Relaxed surfaces of SF8 (R-3)

Miller indices refer to the conventional cell with roughly a = 4.8 Å, c = 36.1 Å. A slab's termination, or an adsorbate's site, needn't be the most stable one. Unless it was free, the lattice is the bulk crystal's, which may come from another functional.

A (0001) slab (16 F and 2 S atoms), relaxed in r2SCAN+rVV10:
18
Lattice="4.7972 0 0 -2.3986 4.1545 0 0 0 23.4284" pbc="T T F"
F 1.283 0.042 6.776
F 4.119 1.091 6.776
F 1.793 3.022 6.776
S 0 0 7.686
F 0.604 1.133 8.596
F -1.719 3.065 8.596
F 1.116 4.111 8.596
F 2.399 1.385 10.699
F 0 0 11.333
F 2.399 1.385 12.095
F 0 0 12.73
F 1.795 0.252 14.832
F 3.682 1.428 14.832
F 1.719 2.474 14.832
S 2.399 1.385 15.743
F 3.076 0.294 16.652
F 1.115 1.343 16.652
F 3.004 2.517 16.652

A (01-12) slab (48 F and 6 S atoms), relaxed in r2SCAN+rVV10:
54
Lattice="4.7972 0 0 0 12.5799 0 0 0 24.6101" pbc="T T F"
F 2.683 11.502 6.847
F 4.095 7.638 6.885
F 2.757 0.288 7.128
F 1.707 3.064 7.182
F 0.63 9.379 7.271
F 3.015 4.829 7.536
F 1.275 7.333 7.862
F 3.691 2.799 8.155
S 0.014 8.229 8.155
S 2.42 3.685 8.439
F 3.555 9.128 8.45
F 0.353 11.787 8.435
F 1.149 4.57 8.725
F 4.2 7.077 9.036
F 0.049 0.299 9.253
F 1.828 2.54 9.339
F 0.733 8.822 9.424
F 3.134 4.31 9.696
F 1.713 6.572 10.886
F 4.134 2.057 11.148
F 0.033 10.676 11.098
F 2.987 8.35 11.313
F 0.61 3.834 11.575
F 3.675 6.315 11.9
F 4.773 11.796 11.931
F 1.299 1.798 12.164
S 2.386 7.176 12.174
S 0.013 2.66 12.436
F 1.099 8.038 12.446
F 3.52 3.521 12.71
F 2.423 10.62 12.679
F 1.788 6.002 13.035
F 4.209 1.485 13.297
F 3.062 7.779 13.462
F 2.366 11.74 13.512
F 0.686 3.264 13.724
F 4.062 5.526 14.914
F 1.666 1.014 15.186
F 0.57 7.296 15.271
F 2.35 9.537 15.357
F 2.996 2.759 15.574
F 1.249 5.266 15.885
F 3.641 0.708 16.16
S 4.776 6.151 16.171
F 2.045 10.628 16.175
S 2.385 1.607 16.456
F 3.505 7.037 16.455
F 1.124 2.503 16.748
F 4.181 5.007 17.074
F 1.769 0.457 17.339
F 0.692 6.772 17.428
F 4.439 9.548 17.482
F 3.101 2.198 17.725
F 4.513 10.914 17.763

A (02-21) slab (80 F and 10 S atoms), relaxed in r2SCAN+rVV10:
90
Lattice="4.7972 0 0 -2.3986 24.5815 0 0 0 25.0692" pbc="T T F"
F 2.383 0.319 7.037
F 1.778 3.017 6.977
F 3.078 4.821 7.065
F 0.432 23.613 7.347
F 1.66 19.606 7.591
F -1.825 21.403 7.594
F 3.745 2.926 8.018
S 2.467 3.839 8.13
F 1.191 4.753 8.242
F -1.171 19.548 8.634
S 2.355 20.474 8.703
F -0.053 0.658 8.773
F -0.844 15.264 8.78
F 0.482 17.05 8.836
F 1.084 21.401 8.775
F -1.92 23.97 9.015
F 1.859 2.852 9.193
F 3.154 4.662 9.282
F 0.224 12.538 9.27
F -0.275 11.254 9.503
F 1.138 15.147 9.789
F 1.74 19.543 9.813
F -1.749 21.345 9.817
F 1.792 7.201 9.877
F 3.132 8.976 9.898
S -0.125 16.08 9.916
F -1.387 17.011 10.048
F 3.765 7.095 10.907
S 2.508 8.039 10.999
F 2.641 12.866 11.023
F -0.729 15.106 10.997
F 4.206 2.75 11.1
F 1.252 8.985 11.093
F 0.594 16.899 11.052
F 0.672 4.584 11.158
F 2.097 11.588 11.183
F 4.558 0.135 11.604
F -0.745 19.413 11.692
F 0.52 21.247 11.751
F -2.175 23.424 11.866
F 1.371 2.717 12.149
F 1.886 7.097 12.096
F 3.22 8.882 12.12
S 0.076 3.608 12.24
F 3.58 4.502 12.328
F 1.217 19.377 12.741
S -0.076 20.271 12.829
F 1.577 14.997 12.949
F -1.371 21.163 12.92
F 2.912 16.782 12.973
F 2.175 0.456 13.203
F 4.277 2.632 13.319
F 0.745 4.466 13.377
F 0.24 23.745 13.466
F 2.701 12.291 13.886
F -0.672 19.296 13.912
F -0.594 6.981 14.017
F 2.156 11.014 14.046
F -1.252 14.894 13.976
F 0.591 21.129 13.97
F 0.729 8.773 14.072
S 2.289 15.84 14.07
F 1.032 16.785 14.163
F 1.387 6.868 15.022
S 0.125 7.799 15.153
F 1.665 14.904 15.171
F 3.005 16.678 15.192
F 1.749 2.534 15.252
F 3.057 4.337 15.256
F 3.659 8.733 15.28
F 0.275 12.626 15.566
F -0.224 11.341 15.8
F 1.643 19.217 15.787
F -1.859 21.027 15.876
F -0.479 24.49 16.054
F -0.482 6.83 16.233
F 3.713 2.478 16.294
F 0.844 8.615 16.289
F 0.053 23.221 16.296
S 2.442 3.405 16.367
F 1.171 4.332 16.435
F -1.191 19.127 16.828
S 2.331 20.041 16.939
F 1.052 20.954 17.052
F 1.825 2.476 17.475
F 3.137 4.274 17.478
F 4.365 0.266 17.722
F 1.719 19.059 18.004
F 2.414 23.56 18.032
F -1.778 20.862 18.093

A (10-10) slab (128 F and 16 S atoms), relaxed in r2SCAN+rVV10:
144
Lattice="4.7972 0 0 0 36.8137 0 0 0 26.9764" pbc="T T F"
F 4.168 27.382 7.049
F 0.669 29.188 6.969
F 0.011 24.712 7.314
F 0.468 23.458 7.729
F 3.065 21.289 8.138
F 1.336 27.393 8.098
S 0.056 28.311 8.121
F 3.576 29.23 8.142
F 3.018 4.691 8.272
F 1.758 19.493 8.284
F 1.716 2.888 8.353
F 2.368 0.196 8.591
F 2.368 25.2 9.017
F 2.82 35.753 9
F 0.74 29.24 9.191
F 3.724 19.529 9.33
S 2.45 20.454 9.32
F 1.176 21.379 9.314
F 4.244 27.429 9.272
F 3.678 2.897 9.408
S 2.4 3.818 9.424
F 1.124 4.739 9.44
F 2.913 23.963 9.371
F 0.599 33.555 9.414
F 4.074 31.771 9.575
F 0.612 17.053 9.693
F 4.118 15.245 9.802
F 4.704 12.582 10.156
F 4.728 0.681 10.285
F 3.139 21.417 10.358
F 3.083 4.749 10.494
F 1.837 19.616 10.503
F 1.786 2.94 10.575
F 0.366 11.327 10.566
F 1.251 31.793 10.608
S 4.782 32.729 10.603
F 3.516 33.666 10.603
F 0.466 36.252 10.634
F 2.978 9.107 10.809
F 1.308 15.258 10.808
F 1.667 7.312 10.923
S 0.027 16.174 10.859
F 3.546 17.09 10.91
F 3.036 29.317 11.07
F 1.777 27.484 11.188
F 0.69 33.691 11.633
F 4.171 31.901 11.794
F 2.287 13.058 11.868
F 0.733 17.105 11.914
F 2.181 24.926 11.887
F 3.636 7.321 11.962
S 2.365 8.249 11.975
F 1.093 9.178 11.993
F 4.242 15.29 12.022
F 2.793 11.804 12.22
F 3.739 27.556 12.236
S 2.442 28.449 12.241
F 1.148 29.344 12.243
F 0.607 21.479 12.282
F 2.655 23.664 12.256
F 0.583 4.821 12.371
F 4.145 19.643 12.384
F 4.122 2.985 12.473
F 3.061 9.191 13.03
F 4.531 0.413 13.149
F 1.755 7.389 13.144
F 3.109 29.414 13.291
F 1.308 19.705 13.435
S 0.013 20.6 13.442
F 1.849 27.579 13.408
F 1.285 3.051 13.524
S 4.785 3.943 13.534
F 3.49 4.837 13.542
F 3.512 21.492 13.452
F 4.592 25.393 13.459
F 0.205 35.964 13.518
F 2.948 33.777 13.568
F 1.688 31.943 13.685
F 3.042 17.153 13.832
F 0.266 24.129 13.827
F 1.736 15.352 13.946
F 0.675 21.557 14.503
F 0.652 4.9 14.593
F 4.215 19.722 14.605
F 2.142 0.878 14.721
F 4.19 3.064 14.694
F 3.649 32.012 14.733
S 2.355 32.907 14.736
F 1.058 33.8 14.741
F 2.004 12.739 14.757
F 0.555 9.252 14.955
F 3.704 15.364 14.983
S 2.432 16.293 15.001
F 1.161 17.222 15.014
F 4.064 7.437 15.063
F 2.511 11.485 15.108
F 2.616 36.43 15.089
F 0.627 29.455 15.182
F 4.108 27.665 15.344
F 3.021 33.872 15.788
F 1.761 32.039 15.906
F 1.251 7.452 16.067
S 4.77 8.368 16.117
F 3.131 17.23 16.054
F 3.489 9.284 16.168
F 1.82 15.436 16.168
F 4.331 25.104 16.342
F 4.431 13.216 16.411
F 3.011 21.603 16.401
F 1.281 27.691 16.374
S 0.015 28.627 16.373
F 3.546 29.563 16.368
F 2.96 4.927 16.473
F 1.715 19.793 16.482
F 1.658 3.125 16.619
F 0.07 23.862 16.692
F 0.093 11.961 16.82
F 0.679 9.297 17.175
F 4.185 7.49 17.284
F 0.723 29.585 17.401
F 3.673 19.803 17.536
F 1.884 0.579 17.605
F 1.074 5.014 17.646
S 2.398 20.725 17.552
F 1.119 21.645 17.569
F 4.198 27.802 17.562
F 3.621 3.163 17.663
S 2.347 4.089 17.657
F 0.553 33.927 17.705
F 4.057 32.116 17.786
F 1.977 25.603 17.976
F 2.429 36.156 17.959
F 2.43 24.346 18.385
F 3.081 21.654 18.623
F 3.039 5.05 18.692
F 1.78 19.851 18.705
F 1.733 3.254 18.838
F 1.221 32.127 18.834
S 4.741 33.045 18.855
F 3.461 33.964 18.878
F 4.33 1.085 19.247
F 4.786 36.644 19.662
F 0.629 33.974 19.927
F 4.128 32.168 20.008

A (10-11) slab (48 F and 6 S atoms), relaxed in r2SCAN+rVV10:
54
Lattice="4.7972 0 0 -2.3986 12.3491 0 0 0 26.6181" pbc="T T F"
F 0.62 4.202 6.986
F 4.118 2.417 7.26
F 2.361 12.132 7.783
S 0.009 3.453 8.226
F 3.53 4.37 8.152
F 1.288 2.535 8.298
F -1.981 10.928 8.327
F 0.599 8.808 8.954
F 0.697 4.49 9.189
F -0.722 7.053 9.308
F 2.322 0.447 9.418
F 4.199 2.699 9.465
F 0.465 11.605 9.907
F -1.276 9.045 10.132
S -0.01 8.113 10.226
F 1.256 7.182 10.324
F 3.003 4.794 11.043
F 0.699 9.178 11.145
F 1.743 2.985 11.367
F -0.616 7.416 11.501
F 1.122 4.949 12.219
F 2.157 0.52 12.297
S 2.416 4.058 12.305
F 3.713 3.168 12.388
F 0.231 11.655 12.803
F -1.83 9.495 13.055
F 3.09 5.129 13.241
F 1.707 7.686 13.377
F 1.83 3.32 13.563
F 4.566 1.16 13.815
F 1.085 9.647 14.23
S 2.381 8.757 14.313
F -2.157 12.295 14.321
F -1.122 7.866 14.399
F 0.616 5.399 15.118
F -1.743 9.83 15.251
F -0.699 3.637 15.473
F 1.794 8.021 15.575
F 3.541 5.633 16.294
S 0.01 4.702 16.392
F 1.276 3.77 16.486
F 4.332 1.21 16.711
F 0.077 0.019 17.2
F 0.598 10.116 17.153
F 0.722 5.762 17.31
F -0.697 8.325 17.429
F -0.599 4.007 17.664
F 1.981 1.887 18.291
F -1.288 10.28 18.321
S -0.009 9.362 18.392
F 1.267 8.445 18.466
F 2.436 0.683 18.835
F 0.68 10.398 19.358
F -0.62 8.613 19.633

A (01-15) slab (48 F and 6 S atoms), relaxed in r2SCAN+rVV10:
54
Lattice="4.7972 0 0 2.3986 14.09 0 0 0 26.3281" pbc="T T F"
F 4.081 7.174 6.953
F 1.238 6.532 7.807
F 5.452 8.679 7.848
F 2.697 10.811 8.008
S 4.794 7.337 8.345
F 2.792 12.067 8.611
F 4.14 5.993 8.838
F 3.556 8.142 8.887
F 4.07 0.567 9.474
F 5.185 10.672 9.625
F 5.509 7.504 9.738
F 1.265 0.05 10.322
F 0.573 2.167 10.311
F 1.734 4.95 10.505
F 4.792 11.441 10.724
S 4.788 0.808 10.853
F 3.514 1.565 11.385
F 3.696 4.431 11.411
F 2.997 6.545 11.417
F 6.608 13.539 11.392
S 2.402 5.172 11.912
F 4.834 8.815 11.853
F 0.709 1.054 12.233
F 1.809 3.802 12.409
F 1.111 5.917 12.412
F 4.774 9.648 12.974
F 4.121 12.58 13.009
F 3.074 5.392 13.319
F 2.422 8.324 13.354
F 2.989 0.08 13.919
F 6.085 12.054 13.916
F 4.088 2.828 14.095
S 4.794 12.799 14.416
F 2.361 9.156 14.475
F 1.283 2.317 14.943
F 5.385 4.433 14.936
F 4.199 11.427 14.911
F 3.5 13.541 14.917
S 4.807 3.074 15.475
F 2.404 6.531 15.604
F 5.461 13.022 15.824
F 4.224 1.715 16.017
F 3.532 3.832 16.006
F 6.484 10.468 16.59
F 2.011 7.3 16.704
F 0.727 3.315 16.854
F 3.64 9.83 17.441
F 3.056 11.979 17.49
F 4.404 5.905 17.717
S 2.402 10.635 17.983
F 4.499 7.161 18.321
F 1.744 9.293 18.48
F 5.958 11.44 18.521
F 3.115 10.798 19.375

A (11-20) slab (80 F and 10 S atoms), relaxed in r2SCAN+rVV10:
90
Lattice="8.309 0 0 2.7697 12.2712 0 0 0 25.7592" pbc="T T F"
F 2.836 4.917 6.909
F 8.316 9.232 6.891
F 1.732 3.091 7.541
F 3.957 3.081 7.483
F 7.304 7.341 7.489
F 9.526 7.483 7.54
F 6.348 0.968 7.9
F 9.105 11.861 8.127
S 2.865 3.98 8.172
S 8.343 8.31 8.164
F 3.998 4.87 8.805
F 7.164 9.142 8.791
F 9.382 9.281 8.845
F 1.774 4.879 8.865
F 4.096 9.055 9.123
F 6.965 4.753 9.202
F 1.421 0.735 9.269
F 4.299 11.613 9.31
F 2.895 3.041 9.437
F 8.372 7.385 9.438
F 8.094 2.949 9.857
F 5.869 2.957 9.929
F 5.215 7.286 9.872
F 2.99 7.316 9.96
F 4.266 0.605 10.053
S 7.004 3.879 10.511
S 4.137 8.259 10.482
F 7.173 11.553 10.481
F 9.999 12.141 10.6
F 5.281 9.205 11.004
F 8.138 4.804 11.093
F 3.063 9.234 11.089
F 5.916 4.81 11.165
F 8.161 0.101 11.619
F 2.798 4.858 11.615
F 8.249 9.268 11.601
F 7.044 3.001 11.815
F 4.18 7.452 11.832
F 1.723 3.004 12.229
F 3.947 3.053 12.235
F 7.173 7.415 12.216
F 9.397 7.463 12.222
F 2.477 0.438 12.456
F 5.466 0.823 12.822
S 2.815 3.931 12.887
S 8.264 8.34 12.872
F 5.613 11.449 12.937
F 8.602 11.834 13.303
F 1.681 4.809 13.537
F 3.906 4.856 13.543
F 7.131 9.219 13.524
F 9.355 9.267 13.53
F 6.898 4.819 13.927
F 4.035 9.27 13.944
F 8.281 7.413 14.144
F 2.918 12.17 14.141
F 2.83 3.004 14.158
F 5.162 7.461 14.594
F 8.016 3.037 14.67
F 2.941 7.467 14.666
F 5.798 3.066 14.755
F 1.079 0.13 15.16
S 4.074 8.393 15.248
F 3.906 0.719 15.278
S 6.941 4.012 15.277
F 6.813 11.667 15.706
F 8.089 4.955 15.799
F 5.21 9.314 15.83
F 5.863 4.985 15.887
F 2.985 9.322 15.902
F 2.707 4.886 16.321
F 8.184 9.23 16.322
F 6.78 0.658 16.449
F 9.657 11.536 16.49
F 6.983 3.216 16.636
F 4.113 7.519 16.557
F 1.697 2.99 16.914
F 9.305 7.392 16.895
F 3.915 3.129 16.969
F 7.081 7.401 16.954
F 1.974 0.411 17.633
S 2.736 3.962 17.595
S 8.214 8.291 17.588
F 4.731 11.303 17.859
F 1.552 4.789 18.22
F 9.347 9.18 18.218
F 3.775 4.93 18.27
F 7.121 9.191 18.276
F 2.763 3.039 18.868
F 8.243 7.354 18.85

A (0 1 -1 11) slab (80 F and 10 S atoms), relaxed in r2SCAN+rVV10:
90
Lattice="4.7972 0 0 2.3986 19.561 0 0 0 26.943" pbc="T T F"
F 5.325 12.584 6.586
F 4.217 5.383 6.841
F 6.419 18.128 7.055
F 1.361 4.506 7.491
F 4.843 13.467 7.555
F 3.59 17.282 7.665
F 2.969 11.217 7.963
F 5.596 6.565 8.123
S 4.923 5.146 8.226
F 4.249 3.727 8.325
F 6.504 16.363 8.407
S 2.32 17.813 8.428
F 2.934 19.261 8.447
F 2.345 12.099 8.848
F 3.685 5.786 8.964
F 5.847 18.339 9.195
F 2.278 8.56 9.439
F 1.786 2.208 9.527
F 0.828 4.914 9.613
F 4.096 14.898 9.586
F 3.016 17.502 9.806
F 6.076 14.087 10.204
F 3.731 1.418 10.259
F 2.758 9.525 10.329
F 4.639 7.482 10.776
S 2.43 1.977 10.944
F 3.034 3.429 10.911
F 4.205 13.109 10.902
F 1.825 0.524 10.979
S 4.784 14.569 10.965
F 5.364 16.031 11.024
F 1.129 2.536 11.631
F 5.199 8.395 11.674
F 3.494 15.053 11.725
F 1.702 11.577 12.035
F 6.514 18.612 12.148
F 5.473 14.242 12.342
F 3.075 1.743 12.363
F 5.041 4.963 12.401
F 3.671 10.75 12.657
F 3.688 17.787 12.77
F 4.546 6.013 13.179
F 1.791 9.809 13.386
S 2.39 11.265 13.415
F 2.99 12.72 13.448
F 6.605 16.845 13.495
S 2.407 18.3 13.528
F 0.608 0.195 13.557
F 2.65 3.991 13.764
F 5.907 11.778 14.173
F 5.924 18.815 14.286
F 2.155 5.041 14.542
F 4.121 8.261 14.58
F 4.122 15.323 14.601
F 3.08 10.953 14.795
F 3.095 17.988 14.908
F 6.1 14.512 15.218
F 1.997 1.609 15.269
F 1.27 7.468 15.312
F 4.23 13.534 15.919
F 4.162 6.576 16.032
S 4.765 8.027 15.999
F 5.37 9.48 15.964
S 4.81 14.996 15.978
F 5.389 16.456 16.041
F 2.557 2.522 16.167
F 4.438 0.479 16.614
F 3.464 8.587 16.684
F 3.518 15.478 16.739
F 1.781 12.063 17.137
F 1.571 5.09 17.33
F 5.41 7.796 17.416
F 5.498 14.667 17.357
F 4.917 1.444 17.504
F 3.748 11.226 17.748
F 3.511 4.218 17.979
F 2.452 17.466 18.095
F 1.863 10.304 18.496
S 2.477 11.752 18.515
F 3.09 13.202 18.536
F 2.947 6.277 18.618
S 2.273 4.858 18.717
F 1.6 3.439 18.82
F 6.626 18.348 18.98
F 6.005 12.283 19.278
F 4.752 16.098 19.388
F 1.037 5.498 19.452
F 3.175 11.437 19.888
F 2.979 4.621 20.102
F 4.27 16.981 20.357

A (1 0 -1 10) slab (64 F and 8 S atoms), relaxed in r2SCAN+rVV10 with the first 32 atoms held:
72
Lattice="4.7972 0 0 0 18.5029 0 0 0 26.1045" pbc="T T F"
F 2.973 3.436 10.908
F 4.223 0.839 11.039
F 1.691 7.186 10.968
S 2.399 8.592 10.998
F 3.106 9.997 11.027
F 0 14.107 11.038
F 3.681 7.931 11.628
F 1.116 4.353 11.721
F 1.691 2.287 12.322
F 0.574 11.445 12.311
F 0 16.68 12.311
S 2.399 3.692 12.351
F 3.106 5.098 12.381
F 1.824 8.848 12.441
F 2.399 18.143 12.748
F 3.68 3.031 12.981
F 3.516 12.362 13.123
F 0 15.754 13.356
F 0.575 6.545 13.664
F 4.09 10.295 13.723
F 1.824 3.948 13.794
S 0 11.701 13.753
F 0.707 13.107 13.783
F 2.399 17.217 13.793
F 1.282 11.041 14.383
F 3.515 7.462 14.476
F 2.399 1.286 15.067
F 4.09 5.396 15.077
S 0 6.802 15.106
F 0.708 8.208 15.137
F 2.973 14.555 15.066
F 4.222 11.958 15.196
F 0.285 10.248 6.405
F 0.611 5.237 6.81
F 0.319 9.032 7.092
F 2.686 11.718 7.402
F 3.547 6.176 7.589
F 2.727 10.472 8.031
F 0.593 0.355 8.156
F 4.059 4.084 8.154
S 4.795 5.472 8.239
F 0.734 6.862 8.325
F 1.248 4.772 8.889
F 3.536 1.283 8.965
F 4.079 17.706 9.538
S 0.007 0.598 9.596
F 2.979 8.333 9.556
F 2.378 13.621 9.59
F 0.73 1.995 9.653
F 4.185 5.708 9.67
F 0.005 15.05 10.008
F 2.467 12.389 10.243
F 1.275 18.415 10.227
F 1.12 9.251 10.363
F 1.281 6.141 15.737
F 1.119 15.475 15.875
F 4.718 3.076 15.96
F 2.398 0.36 16.112
F 3.018 9.65 16.441
F 1.668 13.392 16.445
F 4.221 7.056 16.548
S 2.387 14.79 16.508
F 0.033 1.866 16.649
F 3.11 16.186 16.572
F 3.656 14.105 17.14
F 1.136 10.551 17.209
F 1.709 8.486 17.816
S 2.405 9.896 17.87
F 3.105 11.305 17.926
F 1.797 15.028 17.947
F 3.674 9.24 18.531
F 1.789 10.145 19.296

A (2-1-19) slab (80 F and 10 S atoms), relaxed in r2SCAN+rVV10 with the first 38 atoms held:
90
Lattice="8.309 0 0 -1.3848 14.2254 0 0 0 25.0951" pbc="T T F"
F 3.006 7.269 10.399
F 1.621 2.379 10.487
S 2.77 3.455 10.522
F 3.919 4.53 10.558
F 3.083 9.487 10.585
F 1.697 4.597 10.672
F 0 12.687 10.669
F -0.077 9.695 10.938
F 6.848 4.804 11.025
F 5.539 12.132 10.994
F 5.539 0.88 12.032
F 4.231 8.208 12.001
F 2.847 3.318 12.088
F 2.77 0.325 12.357
F -0.313 3.525 12.441
F 1.072 8.415 12.354
F 7.16 8.482 12.468
S 0 9.558 12.504
F 1.148 10.633 12.539
F 5.776 3.592 12.556
S 6.924 4.668 12.591
F -0.236 5.743 12.627
F 5.852 5.81 12.741
F 7.238 10.701 12.654
F 4.154 13.901 12.738
F 4.078 10.908 13.007
F 2.693 6.017 13.094
F 1.385 13.346 13.064
F 1.385 2.093 14.101
F 0.077 9.422 14.071
F 7.001 4.531 14.157
F 6.924 1.538 14.426
F 5.227 9.628 14.423
F 3.841 4.738 14.51
F 3.006 9.695 14.537
S 4.154 10.771 14.573
F 5.303 11.847 14.608
F 3.919 6.957 14.696
F -0.034 7.379 6.811
F 6.886 2.194 6.915
F 7.056 12.238 8.044
F 1.161 6.137 8.218
F 7.244 6.061 8.278
F 8.058 1.029 8.405
S 0.014 7.202 8.373
F 7.198 10.905 8.438
F 5.833 1.057 8.513
S 6.962 2.156 8.485
F -0.22 3.255 8.459
F 7.175 8.271 8.527
F 1.087 8.35 8.471
F 5.868 3.285 8.565
F 1.784 11.321 8.834
F 4.079 8.477 8.869
F 2.695 3.587 8.956
F 2.874 12.052 9.318
F 0.415 13.73 9.837
F 0.06 7.024 9.936
F 7.036 2.114 10.056
F 5.198 13.187 10.144
F 5.225 7.199 10.287
F 3.841 2.31 10.374
S 4.154 8.345 10.435
F 5.304 9.418 10.47
F 1.62 4.808 14.625
S 2.77 5.881 14.661
F 3.083 11.916 14.721
F 1.699 7.026 14.808
F 1.726 1.038 14.952
F -0.112 12.112 15.039
F 6.864 7.201 15.159
F 6.509 0.496 15.258
F 4.05 2.174 15.777
F 4.229 10.638 16.139
F 2.845 5.749 16.226
F 5.14 2.905 16.261
F 1.056 10.941 16.53
F 5.837 5.875 16.624
F -0.25 5.955 16.568
F 7.144 10.971 16.636
S -0.038 12.069 16.61
F 1.091 13.169 16.582
F -0.274 3.32 16.657
S 6.911 7.023 16.722
F -1.133 13.197 16.69
F -0.32 8.165 16.817
F 5.763 8.088 16.877
F -0.132 1.987 17.052
F 0.038 12.031 18.18
F 6.958 6.847 18.284
